Relaxed structures: Pnnm Zr2Se(100) on Pm-3m HoMg(110)

1 cell of Zr2Se(100) on 3 of HoMg(110), with [001] along [001]; the film is strained by +4.0% and +0.9% in the plane and −1.9% along its normal. The learned potential PET-MAD placed the film on the substrate, for up to three pairs of terminations. DFT then relaxed up to 6 Å on each side of the interface, with the rest of the substrate held and the rest of the film rigid, and the same atoms of each slab alone.

The interface (15 Ho, 15 Mg, 12 Se and 24 Zr atoms), relaxed in r2SCAN+rVV10:
66
Lattice="3.7637 0 0 0 15.9679 0 0 0 38.4" pbc="T T F"
Mg 1.88 2.651 6.913
Mg 1.88 7.974 6.913
Mg 1.88 13.297 6.913
Ho 3.763 5.312 7.069
Ho 3.763 10.634 7.069
Ho 3.763 15.957 7.069
Ho 3.759 2.66 9.596
Ho 3.759 7.982 9.596
Ho 3.759 13.305 9.596
Mg 1.882 0 9.682
Mg 1.882 5.323 9.682
Mg 1.882 10.645 9.682
Ho 0 0 12.325
Mg 1.882 2.661 12.325
Ho 0 5.323 12.325
Mg 1.882 7.984 12.325
Ho 0 10.645 12.325
Mg 1.882 13.307 12.325
Mg 1.882 10.609 14.776
Ho 0 13.305 14.86
Mg 1.882 15.919 14.963
Mg 1.882 5.254 15.114
Ho 0 7.89 15.129
Ho 0 2.592 15.188
Ho 0 10.732 17.206
Mg 1.882 13.358 17.354
Ho 0 15.825 17.552
Ho 0 5.027 17.92
Mg 1.882 7.839 17.996
Mg 1.882 2.382 18.165
Se 1.881 11.556 19.224
Se 1.881 15.343 19.713
Zr 3.763 9.741 20.089
Zr 3.763 13.313 20.371
Zr 3.763 6.408 20.747
Zr 3.762 1.092 20.987
Zr 1.881 3.877 20.95
Se 1.881 8.337 21.411
Zr 1.881 11.257 21.939
Zr 1.881 14.796 22.516
Se 1.88 1.686 22.993
Zr 1.88 6.24 23.232
Zr 3.763 8.946 23.3
Zr 3.761 3.757 23.556
Zr 3.763 12.642 24.083
Se 1.881 10.618 24.528
Zr 3.763 0.3 24.668
Se 3.762 6.302 25.211
Se 1.88 14.295 25.33
Zr 1.883 8.28 25.866
Se 3.758 2.617 26.093
Zr 1.876 4.663 26.5
Zr 1.882 11.801 26.928
Zr 1.878 1.013 27.382
Se 3.763 9.719 27.419
Zr 3.762 14.304 27.358
Zr 3.762 6.826 27.958
Zr 3.759 3.363 28.703
Zr 1.88 8.983 29.28
Se 3.758 0.417 29.42
Zr 3.759 11.803 29.362
Zr 1.877 14.277 29.715
Zr 1.878 5.493 30.167
Zr 1.877 2.073 30.595
Se 3.76 7.52 30.687
Se 3.759 3.879 31.474

The strained slab of Pnnm Zr2Se(100) alone (12 Se and 24 Zr atoms), relaxed in r2SCAN+rVV10:
36
Lattice="3.7637 0 0 0 15.9679 0 0 0 25.6" pbc="T T F"
Se 1.883 11.787 6.575
Se 1.883 15.427 7.34
Zr 0.001 9.97 7.478
Zr 0.001 13.416 7.912
Zr 0.001 6.247 8.294
Zr 0.001 0.963 8.717
Zr 1.882 3.768 8.676
Se 1.883 8.375 8.734
Zr 1.883 11.28 9.367
Zr 1.883 14.759 10.102
Se 1.883 1.653 10.634
Zr 1.882 6.255 10.696
Zr 0.001 8.958 10.718
Zr 0 3.757 11.127
Zr 0.001 12.586 11.594
Se 1.883 10.568 12
Zr 0.002 0.244 12.193
Se 0.001 6.246 12.736
Se 1.882 14.239 12.855
Zr 1.885 8.224 13.391
Se 3.76 2.561 13.618
Zr 1.878 4.607 14.025
Zr 1.884 11.745 14.453
Zr 1.88 0.957 14.907
Se 0.001 9.662 14.944
Zr 0 14.248 14.883
Zr 0.001 6.769 15.483
Zr 3.761 3.307 16.228
Zr 1.882 8.927 16.805
Se 3.761 0.36 16.945
Zr 3.762 11.747 16.887
Zr 1.879 14.22 17.24
Zr 1.88 5.437 17.692
Zr 1.879 2.017 18.12
Se 3.763 7.463 18.212
Se 3.762 3.823 18.999
